Relaxed structures from a DFT study of the fcc Cu(111) / 7.5 B atoms per nm² / fcc Cu(111) junction

They can include metastable forms and reference structures, such as a clean host or a free molecule. Learned potentials proposed many of the starting structures, and made any amorphous part.

The stack (B5Cu118), relaxed in r2SCAN under constraints:
123
Lattice="8.7585 0 0 -4.3793 7.5851 0 0 0 32" pbc="T T F"
Cu 2.92 0 6.5
Cu 7.299 0 6.5
Cu 0.73 1.264 6.5
Cu 5.109 1.264 6.5
Cu -1.46 2.528 6.5
Cu 2.92 2.528 6.5
Cu 0.73 3.793 6.5
Cu 5.109 3.793 6.5
Cu -1.46 5.057 6.5
Cu 2.92 5.057 6.5
Cu -3.649 6.321 6.5
Cu 0.73 6.321 6.5
Cu 1.46 0 8.564
Cu 5.839 0 8.564
Cu -0.73 1.264 8.564
Cu 3.649 1.264 8.564
Cu 1.46 2.528 8.564
Cu 5.839 2.528 8.564
Cu -0.73 3.793 8.564
Cu 3.649 3.793 8.564
Cu -2.92 5.057 8.564
Cu 1.46 5.057 8.564
Cu -0.73 6.321 8.564
Cu 3.649 6.321 8.564
Cu 4.38 0.009 10.639
Cu 2.198 1.26 10.61
Cu 6.578 1.256 10.64
Cu 0 2.527 10.602
Cu 4.413 2.529 10.611
Cu -2.179 3.793 10.642
Cu 2.199 3.795 10.602
Cu 4.391 5.049 10.641
Cu -0.008 5.081 10.601
Cu -2.189 6.328 10.639
Cu 2.193 6.317 10.642
Cu 4.371 7.56 10.613
Cu 0.714 1.216 12.611
Cu 2.987 2.528 12.611
Cu 0.712 3.842 12.601
Cu 2.924 0.011 12.737
Cu 5.124 1.258 12.725
Cu -1.438 2.515 12.707
Cu 5.127 3.789 12.738
Cu 2.938 5.041 12.709
Cu -1.457 5.067 12.706
Cu -3.633 6.314 12.726
Cu 0.736 6.335 12.705
Cu 2.931 7.578 12.737
Cu 1.466 2.54 14.421
Cu 5.875 0.009 14.801
Cu 3.657 1.249 14.836
Cu 5.839 2.501 14.78
Cu -0.75 3.791 14.753
Cu 5.831 5.039 14.802
Cu 1.486 5.083 14.752
Cu -0.715 6.311 14.803
Cu 3.688 6.317 14.783
Cu -2.898 7.581 14.834
Cu -0.684 1.282 14.86
Cu 3.624 3.771 14.858
B 0.876 1.76 16.249
B 2.433 2.662 16.252
B -0.472 2.674 16.726
B 2.311 4.283 16.715
Cu 0.086 4.928 16.829
Cu 6.724 1.183 16.944
Cu 4.445 2.343 16.944
Cu 6.555 3.662 16.874
Cu 4.387 4.89 16.944
Cu -2.113 6.071 16.916
Cu 2.327 6.277 16.879
Cu -4.233 7.447 16.947
Cu 0.197 7.405 16.915
Cu 2.456 0.824 17.142
B 1.112 3.148 17.332
Cu -0.539 3.498 18.873
Cu 1.646 4.758 18.872
Cu -0.577 1.011 19.038
Cu 5.992 2.305 19.022
Cu 3.82 3.548 19.039
Cu -2.773 4.805 19.01
Cu -0.58 6.089 18.978
Cu 3.79 6.092 19.021
Cu 1.63 7.347 19.011
Cu 3.869 1.009 19.097
Cu 1.66 2.214 19.12
Cu -2.783 7.282 19.097
Cu -1.292 4.794 21.034
Cu 0.895 6.055 21.033
Cu 0.883 0.993 21.12
Cu 5.295 1.007 21.105
Cu -1.289 2.29 21.065
Cu 3.097 2.272 21.119
Cu 0.885 3.548 21.055
Cu 5.271 3.538 21.092
Cu 3.061 4.799 21.065
Cu 5.258 6.042 21.105
Cu -1.293 7.319 21.104
Cu 3.079 7.329 21.09
Cu 2.347 1.002 23.143
Cu 6.726 1.002 23.143
Cu 0.157 2.266 23.143
Cu 4.536 2.266 23.143
Cu -2.033 3.53 23.143
Cu 2.347 3.53 23.143
Cu 0.157 4.794 23.143
Cu 4.536 4.794 23.143
Cu -2.033 6.058 23.143
Cu 2.347 6.058 23.143
Cu -4.222 7.322 23.143
Cu 0.157 7.322 23.143
Cu -0.573 1.002 25.207
Cu 3.806 1.002 25.207
Cu 1.617 2.266 25.207
Cu 5.996 2.266 25.207
Cu -0.573 3.53 25.207
Cu 3.806 3.53 25.207
Cu -2.763 4.794 25.207
Cu 1.617 4.794 25.207
Cu -0.573 6.058 25.207
Cu 3.806 6.058 25.207
Cu -2.763 7.322 25.207
Cu 1.617 7.322 25.207

The stack (B5Cu118), relaxed in r2SCAN under constraints:
123
Lattice="8.7585 0 0 -4.3793 7.5851 0 0 0 32" pbc="T T F"
Cu 2.92 0 6.5
Cu 7.299 0 6.5
Cu 0.73 1.264 6.5
Cu 5.109 1.264 6.5
Cu -1.46 2.528 6.5
Cu 2.92 2.528 6.5
Cu 0.73 3.793 6.5
Cu 5.109 3.793 6.5
Cu -1.46 5.057 6.5
Cu 2.92 5.057 6.5
Cu -3.649 6.321 6.5
Cu 0.73 6.321 6.5
Cu 1.46 0 8.564
Cu 5.839 0 8.564
Cu -0.73 1.264 8.564
Cu 3.649 1.264 8.564
Cu 1.46 2.528 8.564
Cu 5.839 2.528 8.564
Cu -0.73 3.793 8.564
Cu 3.649 3.793 8.564
Cu -2.92 5.057 8.564
Cu 1.46 5.057 8.564
Cu -0.73 6.321 8.564
Cu 3.649 6.321 8.564
Cu 0.01 0 10.643
Cu 2.185 1.283 10.608
Cu 6.579 1.265 10.633
Cu 0.001 2.53 10.637
Cu 4.382 2.527 10.629
Cu 2.195 3.805 10.613
Cu 6.565 3.774 10.608
Cu 0.017 5.058 10.622
Cu 4.388 5.062 10.649
Cu -2.195 6.324 10.596
Cu 2.208 6.323 10.638
Cu 0.03 7.583 10.602
Cu 2.959 0.066 12.589
Cu -1.477 5.008 12.607
Cu 7.317 0.026 12.705
Cu 0.729 1.279 12.721
Cu 5.123 1.287 12.699
Cu -1.46 2.535 12.725
Cu 2.919 2.548 12.666
Cu 0.742 3.784 12.702
Cu 5.098 3.786 12.711
Cu 2.924 5.054 12.713
Cu 0.789 6.287 12.727
Cu -3.655 6.338 12.765
B -1.98 6.401 14.042
B -0.417 6.93 14.333
B 1.658 4.721 14.485
Cu 5.789 0.127 14.806
Cu 3.498 1.328 14.792
Cu 7.876 1.341 14.826
Cu 1.352 2.579 14.8
Cu 5.719 2.577 14.818
Cu -0.76 3.831 14.819
Cu 3.505 3.809 14.815
Cu 3.429 6.292 14.833
Cu 1.151 0.111 14.93
Cu 5.642 5.009 14.904
B 0.579 5.776 15.22
B -1.174 5.828 15.419
Cu -0.227 7.55 16.837
Cu 1.996 1.303 16.936
Cu 6.36 1.267 16.925
Cu -0.188 2.487 16.933
Cu 4.184 2.526 16.889
Cu 1.978 3.816 16.871
Cu 6.378 3.764 16.944
Cu 1.963 6.316 16.897
Cu 4.169 5.04 16.954
Cu -2.447 6.339 16.998
Cu 4.129 7.572 16.95
Cu -0.229 5.008 17.055
Cu 2.713 0.001 18.992
Cu 0.524 1.244 19.009
Cu 4.885 1.257 18.964
Cu 2.711 2.541 18.984
Cu 7.091 2.517 18.998
Cu 0.525 3.769 19.012
Cu 4.894 3.781 18.999
Cu 2.689 5.054 18.984
Cu 0.513 6.327 19.01
Cu 4.87 6.313 19.026
Cu 2.691 7.581 19.003
Cu -1.697 5.046 19.053
Cu 5.623 0.002 21.065
Cu 3.441 1.263 21.058
Cu 7.82 1.259 21.067
Cu 1.255 2.519 21.067
Cu 5.628 2.522 21.061
Cu -0.937 3.782 21.077
Cu 3.435 3.791 21.063
Cu 1.247 5.054 21.071
Cu 5.619 5.051 21.082
Cu -0.94 6.321 21.076
Cu 3.427 6.316 21.073
Cu -3.125 7.575 21.071
Cu 1.982 1.261 23.127
Cu 6.362 1.261 23.127
Cu -0.207 2.525 23.127
Cu 4.172 2.525 23.127
Cu 1.982 3.789 23.127
Cu 6.362 3.789 23.127
Cu -0.207 5.054 23.127
Cu 4.172 5.054 23.127
Cu -2.397 6.318 23.127
Cu 1.982 6.318 23.127
Cu -0.207 7.582 23.127
Cu 4.172 7.582 23.127
Cu 0.523 1.261 25.192
Cu 4.902 1.261 25.192
Cu 2.712 2.525 25.192
Cu 7.091 2.525 25.192
Cu 0.523 3.789 25.192
Cu 4.902 3.789 25.192
Cu -1.667 5.054 25.192
Cu 2.712 5.054 25.192
Cu 0.523 6.318 25.192
Cu 4.902 6.318 25.192
Cu -1.667 7.582 25.192
Cu 2.712 7.582 25.192

The stack (B5Cu117), relaxed in r2SCAN under constraints:
122
Lattice="8.7585 0 0 -4.3793 7.5851 0 0 0 32" pbc="T T F"
Cu 2.92 0 6.5
Cu 7.299 0 6.5
Cu 0.73 1.264 6.5
Cu 5.109 1.264 6.5
Cu -1.46 2.528 6.5
Cu 2.92 2.528 6.5
Cu 0.73 3.793 6.5
Cu 5.109 3.793 6.5
Cu -1.46 5.057 6.5
Cu 2.92 5.057 6.5
Cu -3.649 6.321 6.5
Cu 0.73 6.321 6.5
Cu 1.46 0 8.564
Cu 5.839 0 8.564
Cu -0.73 1.264 8.564
Cu 3.649 1.264 8.564
Cu 1.46 2.528 8.564
Cu 5.839 2.528 8.564
Cu -0.73 3.793 8.564
Cu 3.649 3.793 8.564
Cu -2.92 5.057 8.564
Cu 1.46 5.057 8.564
Cu -0.73 6.321 8.564
Cu 3.649 6.321 8.564
Cu 2.181 1.287 10.575
Cu 6.584 1.261 10.61
Cu 0.004 2.511 10.629
Cu 4.391 2.539 10.625
Cu 2.186 3.798 10.611
Cu -0.011 5.055 10.642
Cu -2.196 6.301 10.609
Cu 2.181 6.309 10.629
Cu -4.369 7.57 10.643
Cu 0.034 7.584 10.573
Cu -2.18 3.791 10.658
Cu 4.38 5.057 10.658
Cu 2.967 0.061 12.498
Cu 0.759 1.22 12.719
Cu 5.134 1.28 12.656
Cu 2.931 2.548 12.656
Cu 7.314 2.492 12.698
Cu 0.721 3.757 12.669
Cu 5.121 3.799 12.743
Cu 2.892 5.043 12.697
Cu 0.693 6.318 12.719
Cu 2.903 7.554 12.669
Cu -1.456 5.07 12.787
Cu -3.633 6.322 12.785
B -1.998 6.653 14.139
Cu 3.566 1.121 14.667
Cu 1.421 2.452 14.734
Cu 1.413 7.519 14.737
B 1.274 0.229 14.794
Cu 8.07 1.112 14.767
Cu 5.807 2.419 14.765
Cu -0.78 3.677 14.755
Cu 3.567 3.709 14.764
Cu 1.303 5.018 14.769
Cu 3.568 6.218 14.755
B -0.438 6.288 14.796
Cu 5.768 4.947 14.911
B -1.919 6.794 15.828
Cu 2.097 1.159 16.74
Cu -0.053 7.462 16.738
Cu 6.543 1.122 16.813
Cu -0.094 2.443 16.834
Cu 4.284 2.374 16.781
Cu 2.065 3.704 16.811
Cu -0.206 5.023 16.765
Cu 2.152 6.203 16.835
Cu 4.439 7.395 16.766
Cu 6.461 3.634 16.872
Cu 4.282 4.89 16.867
B -2.48 5.836 17.136
Cu 5.014 1.098 18.838
Cu 2.805 2.374 18.837
Cu -1.572 7.413 18.772
Cu 0.637 1.139 18.861
Cu 7.202 2.372 18.9
Cu 4.986 3.6 18.91
Cu 0.615 3.68 18.863
Cu -1.57 4.921 18.862
Cu 2.816 4.905 18.899
Cu 0.651 6.189 18.864
Cu 5.029 6.167 18.861
Cu 2.862 7.438 18.863
Cu 3.549 1.106 20.898
Cu 7.942 1.109 20.937
Cu 1.363 2.384 20.924
Cu 5.741 2.367 20.938
Cu -0.829 3.647 20.93
Cu 3.545 3.635 20.938
Cu 1.357 4.911 20.936
Cu 5.74 4.901 20.941
Cu -0.827 6.178 20.917
Cu 3.562 6.171 20.93
Cu -3.007 7.436 20.916
Cu 1.372 7.436 20.925
Cu 2.098 1.111 22.984
Cu 6.477 1.111 22.984
Cu -0.092 2.375 22.984
Cu 4.288 2.375 22.984
Cu 2.098 3.64 22.984
Cu 6.477 3.64 22.984
Cu -0.092 4.904 22.984
Cu 4.288 4.904 22.984
Cu -2.281 6.168 22.984
Cu 2.098 6.168 22.984
Cu -0.091 7.432 22.984
Cu 4.288 7.432 22.984
Cu 0.638 1.111 25.048
Cu 5.018 1.111 25.048
Cu 2.828 2.375 25.048
Cu 7.207 2.375 25.048
Cu 0.638 3.64 25.048
Cu 5.018 3.64 25.048
Cu -1.551 4.904 25.048
Cu 2.828 4.904 25.048
Cu 0.638 6.168 25.048
Cu 5.018 6.168 25.048
Cu -1.551 7.432 25.048
Cu 2.828 7.432 25.048

The stack (B5Cu117), relaxed in r2SCAN under constraints:
122
Lattice="8.7585 0 0 -4.3793 7.5851 0 0 0 32" pbc="T T F"
Cu 2.92 0 6.5
Cu 7.299 0 6.5
Cu 0.73 1.264 6.5
Cu 5.109 1.264 6.5
Cu -1.46 2.528 6.5
Cu 2.92 2.528 6.5
Cu 0.73 3.793 6.5
Cu 5.109 3.793 6.5
Cu -1.46 5.057 6.5
Cu 2.92 5.057 6.5
Cu -3.649 6.321 6.5
Cu 0.73 6.321 6.5
Cu 1.46 0 8.564
Cu 5.839 0 8.564
Cu -0.73 1.264 8.564
Cu 3.649 1.264 8.564
Cu 1.46 2.528 8.564
Cu 5.839 2.528 8.564
Cu -0.73 3.793 8.564
Cu 3.649 3.793 8.564
Cu -2.92 5.057 8.564
Cu 1.46 5.057 8.564
Cu -0.73 6.321 8.564
Cu 3.649 6.321 8.564
Cu 2.183 1.273 10.599
Cu 6.573 1.263 10.621
Cu 0.001 2.524 10.619
Cu 4.373 2.514 10.597
Cu -2.172 3.797 10.638
Cu 2.196 3.801 10.621
Cu 0.001 5.058 10.637
Cu 4.384 5.061 10.627
Cu -2.188 6.31 10.604
Cu 2.187 6.319 10.634
Cu 0.013 7.575 10.603
Cu 4.379 7.578 10.639
Cu 2.911 0.041 12.6
Cu 5.087 3.728 12.616
Cu 5.103 1.249 12.667
Cu 0.725 1.26 12.707
Cu 2.9 2.521 12.682
Cu 7.301 2.52 12.7
Cu 0.737 3.77 12.67
Cu 2.945 5.063 12.699
Cu -3.627 6.346 12.723
Cu 0.721 6.318 12.718
Cu 2.914 7.584 12.706
Cu -1.454 5.09 12.757
B -2.075 6.593 14.258
B -0.426 6.03 14.565
Cu 3.568 1.15 14.732
Cu -0.744 3.771 14.744
Cu 5.682 4.78 14.667
Cu 8.017 1.246 14.774
Cu 5.785 2.411 14.755
Cu 1.411 2.5 14.759
Cu 3.542 3.71 14.752
Cu 1.435 5.057 14.756
Cu 3.672 6.326 14.783
Cu 1.42 7.523 14.777
B -3.109 6.616 15.686
B -1.424 6.826 15.796
Cu -0.129 5.247 16.717
Cu 2.153 1.266 16.804
Cu -0.022 2.628 16.824
Cu 4.333 2.593 16.817
Cu 2.147 3.85 16.828
Cu 6.53 3.809 16.828
Cu 4.432 5.133 16.825
Cu -0.034 0.094 16.855
Cu 4.424 0.142 16.897
Cu 6.569 1.313 16.852
Cu 2.191 6.354 16.869
B -2.324 6.435 17.246
Cu -1.529 5.157 18.822
Cu 2.864 0.064 18.889
Cu 7.255 0.076 18.919
Cu 0.679 1.374 18.901
Cu 5.074 1.352 18.933
Cu -1.497 2.613 18.905
Cu 2.863 2.595 18.886
Cu 5.056 3.846 18.905
Cu 0.668 3.915 18.857
Cu 2.9 5.117 18.895
Cu -3.683 6.409 18.905
Cu 0.712 6.395 18.918
Cu -0.775 3.886 20.939
Cu 1.412 0.087 20.972
Cu 5.795 0.078 20.977
Cu -0.772 1.346 20.967
Cu 3.599 1.34 20.957
Cu 1.412 2.619 20.95
Cu 5.802 2.612 20.97
Cu 3.607 3.866 20.964
Cu -2.959 5.133 20.962
Cu 1.423 5.132 20.961
Cu -0.773 6.397 20.958
Cu 3.611 6.396 20.959
Cu -0.042 0.079 23.017
Cu 4.337 0.079 23.017
Cu 2.147 1.344 23.017
Cu 6.526 1.344 23.017
Cu -0.042 2.608 23.017
Cu 4.337 2.608 23.017
Cu -2.232 3.872 23.017
Cu 2.147 3.872 23.017
Cu -0.042 5.136 23.017
Cu 4.337 5.136 23.017
Cu -2.232 6.4 23.017
Cu 2.147 6.4 23.017
Cu 2.877 0.079 25.082
Cu 7.256 0.079 25.082
Cu 0.687 1.344 25.082
Cu 5.067 1.344 25.082
Cu -1.502 2.608 25.082
Cu 2.877 2.608 25.082
Cu 0.687 3.872 25.082
Cu 5.067 3.872 25.082
Cu -1.502 5.136 25.082
Cu 2.877 5.136 25.082
Cu -3.692 6.4 25.082
Cu 0.687 6.4 25.082

The stack (B5Cu118), relaxed in r2SCAN under constraints:
123
Lattice="8.7585 0 0 -4.3793 7.5851 0 0 0 32" pbc="T T F"
Cu 2.92 0 6.5
Cu 7.299 0 6.5
Cu 0.73 1.264 6.5
Cu 5.109 1.264 6.5
Cu -1.46 2.528 6.5
Cu 2.92 2.528 6.5
Cu 0.73 3.793 6.5
Cu 5.109 3.793 6.5
Cu -1.46 5.057 6.5
Cu 2.92 5.057 6.5
Cu -3.649 6.321 6.5
Cu 0.73 6.321 6.5
Cu 1.46 0 8.564
Cu 5.839 0 8.564
Cu -0.73 1.264 8.564
Cu 3.649 1.264 8.564
Cu 1.46 2.528 8.564
Cu 5.839 2.528 8.564
Cu -0.73 3.793 8.564
Cu 3.649 3.793 8.564
Cu -2.92 5.057 8.564
Cu 1.46 5.057 8.564
Cu -0.73 6.321 8.564
Cu 3.649 6.321 8.564
Cu 4.372 0.002 10.62
Cu 6.577 1.242 10.636
Cu 2.174 1.251 10.634
Cu 0.005 2.51 10.63
Cu 4.401 2.516 10.593
Cu -2.174 3.781 10.614
Cu 2.206 3.798 10.582
Cu -0.006 5.074 10.592
Cu 4.385 5.057 10.619
Cu -2.201 6.311 10.622
Cu 2.194 6.314 10.63
Cu 0.01 0.012 10.688
Cu 2.974 2.519 12.601
Cu 0.728 3.84 12.582
Cu 5.097 1.236 12.695
Cu 7.272 2.491 12.687
Cu 5.12 3.772 12.651
Cu -1.444 5.022 12.679
Cu 2.951 5.066 12.696
Cu 0.721 6.326 12.686
Cu 5.104 6.307 12.721
Cu -1.466 7.529 12.677
Cu 2.917 7.534 12.743
Cu 0.754 1.335 12.901
B 1.7 2.894 14.126
Cu 3.531 1.226 14.741
Cu -0.648 3.66 14.74
Cu 3.609 3.712 14.747
Cu 5.888 4.941 14.694
Cu 1.465 5.085 14.727
Cu 7.839 1.105 14.822
Cu 5.791 2.469 14.75
Cu -0.777 6.244 14.796
Cu -2.925 7.453 14.807
Cu 1.336 7.543 14.803
Cu 3.7 6.189 14.991
B 0.934 1.771 15.211
B 1.391 3.292 15.745
B 4.724 4.59 16.373
Cu 4.415 2.507 16.844
Cu -2.137 3.809 16.812
Cu 4.239 0.001 16.865
Cu 0.007 0.146 16.934
Cu 6.508 1.332 16.91
Cu 2.179 1.42 16.916
Cu 0.085 5.058 16.852
Cu -2.359 6.252 16.896
Cu 2.134 6.525 16.935
Cu -0.059 2.575 16.99
Cu 2.618 4.158 17.031
B 4.096 5.729 17.421
Cu 5.031 4.021 18.798
Cu 2.874 0.129 18.957
Cu 7.273 0.193 19.004
Cu 5.062 1.398 18.964
Cu -1.517 2.687 18.979
Cu 2.915 2.653 19.014
Cu 0.751 3.936 18.99
Cu -1.449 5.173 18.95
Cu 0.674 6.463 18.97
Cu 0.712 1.43 19.053
Cu 2.876 5.301 19.119
Cu -3.66 6.528 19.061
Cu 5.81 0.155 21.043
Cu 5.793 2.699 21.009
Cu -0.757 3.945 21.047
Cu 3.637 3.952 21.048
Cu -2.943 5.197 21.025
Cu -0.766 6.472 21.042
Cu 1.452 0.168 21.085
Cu -0.763 1.433 21.069
Cu 3.629 1.41 21.055
Cu 1.445 2.697 21.072
Cu 1.416 5.218 21.08
Cu 3.634 6.505 21.109
Cu -0.02 0.157 23.114
Cu 4.359 0.157 23.114
Cu 2.169 1.421 23.114
Cu 6.548 1.421 23.114
Cu -0.02 2.685 23.114
Cu 4.359 2.685 23.114
Cu -2.21 3.949 23.114
Cu 2.169 3.949 23.114
Cu -0.02 5.213 23.114
Cu 4.359 5.213 23.114
Cu -2.21 6.478 23.114
Cu 2.169 6.478 23.114
Cu 2.899 0.157 25.179
Cu 7.278 0.157 25.179
Cu 0.709 1.421 25.179
Cu 5.089 1.421 25.179
Cu -1.48 2.685 25.179
Cu 2.899 2.685 25.179
Cu 0.709 3.949 25.179
Cu 5.089 3.949 25.179
Cu -1.48 5.213 25.179
Cu 2.899 5.213 25.179
Cu -3.67 6.478 25.179
Cu 0.709 6.478 25.179

The stack (B5Cu116), relaxed in r2SCAN under constraints:
121
Lattice="8.7585 0 0 -4.3793 7.5851 0 0 0 32" pbc="T T F"
Cu 2.92 0 6.5
Cu 7.299 0 6.5
Cu 0.73 1.264 6.5
Cu 5.109 1.264 6.5
Cu -1.46 2.528 6.5
Cu 2.92 2.528 6.5
Cu 0.73 3.793 6.5
Cu 5.109 3.793 6.5
Cu -1.46 5.057 6.5
Cu 2.92 5.057 6.5
Cu -3.649 6.321 6.5
Cu 0.73 6.321 6.5
Cu 1.46 0 8.564
Cu 5.839 0 8.564
Cu -0.73 1.264 8.564
Cu 3.649 1.264 8.564
Cu 1.46 2.528 8.564
Cu 5.839 2.528 8.564
Cu -0.73 3.793 8.564
Cu 3.649 3.793 8.564
Cu -2.92 5.057 8.564
Cu 1.46 5.057 8.564
Cu -0.73 6.321 8.564
Cu 3.649 6.321 8.564
Cu 0.006 0.003 10.613
Cu 2.195 1.264 10.621
Cu 6.576 1.257 10.626
Cu -0.003 2.533 10.613
Cu 4.383 2.529 10.633
Cu -2.186 3.793 10.62
Cu 2.193 3.794 10.622
Cu 0.001 5.058 10.613
Cu 4.382 5.057 10.621
Cu -2.185 6.328 10.615
Cu 2.193 6.325 10.616
Cu 0.009 7.58 10.627
Cu 2.941 0.013 12.688
Cu 0.724 1.27 12.665
Cu 5.116 1.262 12.688
Cu 2.922 2.548 12.691
Cu 7.287 2.522 12.686
Cu 0.731 3.796 12.674
Cu 5.102 3.806 12.687
Cu 2.93 5.048 12.683
Cu -1.451 5.07 12.667
Cu -3.644 6.327 12.673
Cu 0.754 6.296 12.692
Cu 2.939 7.559 12.693
Cu 1.46 0.015 14.712
Cu 5.838 0.004 14.719
Cu 7.998 1.247 14.742
Cu 1.425 2.518 14.706
Cu -0.739 3.802 14.712
Cu -2.892 5.085 14.706
Cu -0.695 6.341 14.742
Cu 3.652 1.338 14.762
Cu 5.779 2.564 14.758
Cu 1.536 4.982 14.783
Cu 3.678 6.222 14.781
B 3.084 3.055 15.859
B 4.574 3.91 15.858
B 3.174 4.622 16.493
Cu 4.349 0.049 16.792
Cu 6.538 1.315 16.792
Cu 2.187 1.359 16.789
Cu -0.053 2.551 16.78
Cu 6.489 3.839 16.785
Cu 0.021 5.034 16.777
Cu -2.185 6.377 16.782
Cu 2.128 6.422 16.758
Cu 4.385 7.556 16.778
B 1.833 3.6 16.958
B 4.732 5.265 16.954
Cu 2.914 5.05 18.658
Cu 2.898 0.034 18.838
Cu 7.253 0.044 18.842
Cu 0.695 1.252 18.84
Cu 5.072 1.315 18.821
Cu 2.891 2.544 18.805
Cu 7.269 2.556 18.836
Cu 0.741 3.796 18.802
Cu 5.099 3.816 18.8
Cu -1.445 5.075 18.84
Cu 5.087 6.303 18.803
Cu 0.701 6.376 18.842
Cu 3.628 3.823 20.835
Cu 1.457 5.078 20.845
Cu 3.622 6.33 20.846
Cu 1.433 0.006 20.878
Cu 5.817 0.026 20.895
Cu 3.627 1.293 20.874
Cu 8.012 1.287 20.887
Cu 1.441 2.546 20.884
Cu 5.817 2.556 20.873
Cu -0.73 3.811 20.878
Cu 5.826 5.077 20.884
Cu -0.75 6.341 20.888
Cu -0.012 0.022 22.929
Cu 4.367 0.022 22.929
Cu 2.177 1.286 22.929
Cu 6.557 1.286 22.929
Cu -0.012 2.55 22.929
Cu 4.367 2.55 22.929
Cu -2.202 3.815 22.929
Cu 2.177 3.815 22.929
Cu -0.012 5.079 22.929
Cu 4.367 5.079 22.929
Cu -2.202 6.343 22.929
Cu 2.177 6.343 22.929
Cu 2.907 0.022 24.994
Cu 7.286 0.022 24.994
Cu 0.718 1.286 24.994
Cu 5.097 1.286 24.994
Cu -1.472 2.55 24.994
Cu 2.907 2.55 24.994
Cu 0.718 3.815 24.994
Cu 5.097 3.815 24.994
Cu -1.472 5.079 24.994
Cu 2.907 5.079 24.994
Cu -3.662 6.343 24.994
Cu 0.718 6.343 24.994

The stack (B5Cu119), relaxed in r2SCAN under constraints:
124
Lattice="8.7585 0 0 -4.3793 7.5851 0 0 0 32" pbc="T T F"
Cu 2.92 0 6.5
Cu 7.299 0 6.5
Cu 0.73 1.264 6.5
Cu 5.109 1.264 6.5
Cu -1.46 2.528 6.5
Cu 2.92 2.528 6.5
Cu 0.73 3.793 6.5
Cu 5.109 3.793 6.5
Cu -1.46 5.057 6.5
Cu 2.92 5.057 6.5
Cu -3.649 6.321 6.5
Cu 0.73 6.321 6.5
Cu 1.46 0 8.564
Cu 5.839 0 8.564
Cu -0.73 1.264 8.564
Cu 3.649 1.264 8.564
Cu 1.46 2.528 8.564
Cu 5.839 2.528 8.564
Cu -0.73 3.793 8.564
Cu 3.649 3.793 8.564
Cu -2.92 5.057 8.564
Cu 1.46 5.057 8.564
Cu -0.73 6.321 8.564
Cu 3.649 6.321 8.564
Cu 4.38 0.003 10.618
Cu 2.187 1.257 10.609
Cu 6.583 1.265 10.627
Cu 0.004 2.529 10.616
Cu 4.391 2.527 10.605
Cu -2.179 3.792 10.634
Cu 2.185 3.801 10.604
Cu -0.004 5.069 10.625
Cu 4.379 5.053 10.625
Cu -2.194 6.314 10.626
Cu 2.187 6.329 10.632
Cu 4.378 7.576 10.626
Cu 2.928 2.537 12.617
Cu 7.309 0 12.723
Cu 0.727 1.251 12.669
Cu 5.139 1.26 12.667
Cu -1.432 2.526 12.708
Cu 0.717 3.814 12.661
Cu 5.129 3.78 12.68
Cu -1.459 5.063 12.722
Cu 2.905 5.064 12.68
Cu 0.721 6.341 12.705
Cu 5.103 6.303 12.705
Cu -1.464 7.572 12.672
Cu 1.428 2.581 14.647
Cu 3.708 1.263 14.653
Cu 5.87 2.489 14.748
Cu 3.662 3.815 14.68
Cu 1.407 5.066 14.747
Cu -0.723 1.256 14.829
Cu -0.753 3.784 14.814
Cu 5.838 5.045 14.79
Cu -0.743 6.321 14.829
Cu 3.635 6.317 14.792
Cu -2.944 7.542 14.767
Cu 1.459 7.562 14.816
B 2.22 1.331 16.005
B 3.038 2.806 16.393
Cu 5.085 3.706 16.782
Cu 2.845 5.004 16.787
Cu 5.002 1.111 16.91
Cu 7.188 2.392 16.94
Cu 0.642 3.628 16.905
Cu -1.515 4.868 16.941
Cu 0.654 6.164 16.941
Cu 5.016 6.172 16.92
Cu 2.774 7.448 16.942
Cu 0.469 1.048 17.039
Cu -1.529 7.259 17.039
B 2.409 1.664 17.645
B 3.927 2.548 17.968
B 2.414 3.42 17.975
Cu 5.81 4.994 19.042
Cu 3.593 6.273 19.044
Cu 7.858 1.145 19.117
Cu 5.72 2.423 19.055
Cu -0.846 3.648 19.079
Cu 1.408 4.908 19.058
Cu -0.764 6.123 19.115
Cu 1.376 7.42 19.078
Cu -3.003 7.461 19.121
Cu 3.597 1.004 19.261
Cu 1.244 2.361 19.264
Cu 3.689 3.879 19.448
Cu 6.464 1.141 21.189
Cu -0.133 2.41 21.245
Cu 6.466 3.685 21.165
Cu -0.071 4.914 21.191
Cu -2.238 6.216 21.19
Cu 2.133 6.189 21.167
Cu -0.05 7.418 21.243
Cu 4.297 7.499 21.19
Cu 2.104 1.133 21.268
Cu 4.312 2.39 21.278
Cu 2.088 3.676 21.279
Cu 4.358 5.035 21.312
Cu 0.661 1.154 23.288
Cu 5.04 1.154 23.288
Cu 2.851 2.418 23.288
Cu 7.23 2.418 23.288
Cu 0.661 3.682 23.288
Cu 5.04 3.682 23.288
Cu -1.529 4.946 23.288
Cu 2.851 4.946 23.288
Cu 0.661 6.21 23.288
Cu 5.04 6.21 23.288
Cu -1.529 7.475 23.288
Cu 2.851 7.475 23.288
Cu 3.58 1.154 25.353
Cu 7.96 1.154 25.353
Cu 1.391 2.418 25.353
Cu 5.77 2.418 25.353
Cu -0.799 3.682 25.353
Cu 3.58 3.682 25.353
Cu 1.391 4.946 25.353
Cu 5.77 4.946 25.353
Cu -0.799 6.21 25.353
Cu 3.58 6.21 25.353
Cu -2.989 7.475 25.353
Cu 1.391 7.475 25.353
